Relaxed point defects in CuHg2InS4 (I-4)

Each is one defect in a periodic cell, named by the atoms that it adds and removes. Nearby atoms may have rearranged, and its site needn't be the most stable one. Unless it was free, the lattice is the bulk crystal's, which may come from another functional.

One Cu vacancy (Cu5Hg12In6S24), relaxed in r2SCAN:
47
Lattice="2.8803 -8.6408 -5.6674 2.8803 8.6408 -5.6674 8.6408 -2.8803 5.6674" pbc="T T T"
Hg 5.81 -2.81 -8.559
In 8.655 -0.033 -8.502
Hg 5.711 2.823 -8.536
S 7.352 -4.23 -7.007
S 4.153 -1.535 -7.003
S 9.953 -1.531 -6.997
S 7.371 1.517 -7.009
S 4.19 4.24 -7.002
Hg 5.713 -5.79 -5.767
Cu 2.882 -2.902 -5.66
Cu 8.65 -2.881 -5.665
Hg 5.757 0.001 -5.7
Cu 2.887 2.893 -5.663
Hg 11.581 -0.065 -5.583
Hg 5.73 5.803 -5.583
S 7.266 -7.34 -4.337
S 4.238 -4.186 -4.324
S 10.003 -4.171 -4.324
S 13.061 -1.664 -4.326
S 7.279 -1.6 -4.332
S 4.235 1.587 -4.329
S 10.005 1.578 -4.349
S 7.292 4.168 -4.336
S 4.241 7.415 -4.347
Hg 8.647 -5.776 -2.842
In 5.744 -2.884 -2.834
In 11.518 -2.857 -2.826
Hg 2.815 0.044 -2.78
Hg 8.636 0.005 -2.831
In 5.757 2.89 -2.843
In 11.504 2.868 -2.822
Hg 8.703 5.713 -2.782
S 10.227 -7.128 -1.332
S 7.05 -4.397 -1.337
S 4.464 -1.355 -1.346
S 10.219 -1.353 -1.312
S 1.224 1.356 -1.332
S 7.036 1.367 -1.331
S 10.297 4.408 -1.33
Hg 8.682 2.933 -0.083
Cu 5.769 -5.76 -0.009
Cu 5.738 0.005 0.001
Hg 8.629 -2.883 0.055
S 10.167 -4.492 1.343
S 7.105 -1.263 1.344
S 10.166 1.317 1.328
In 8.67 0.015 2.829
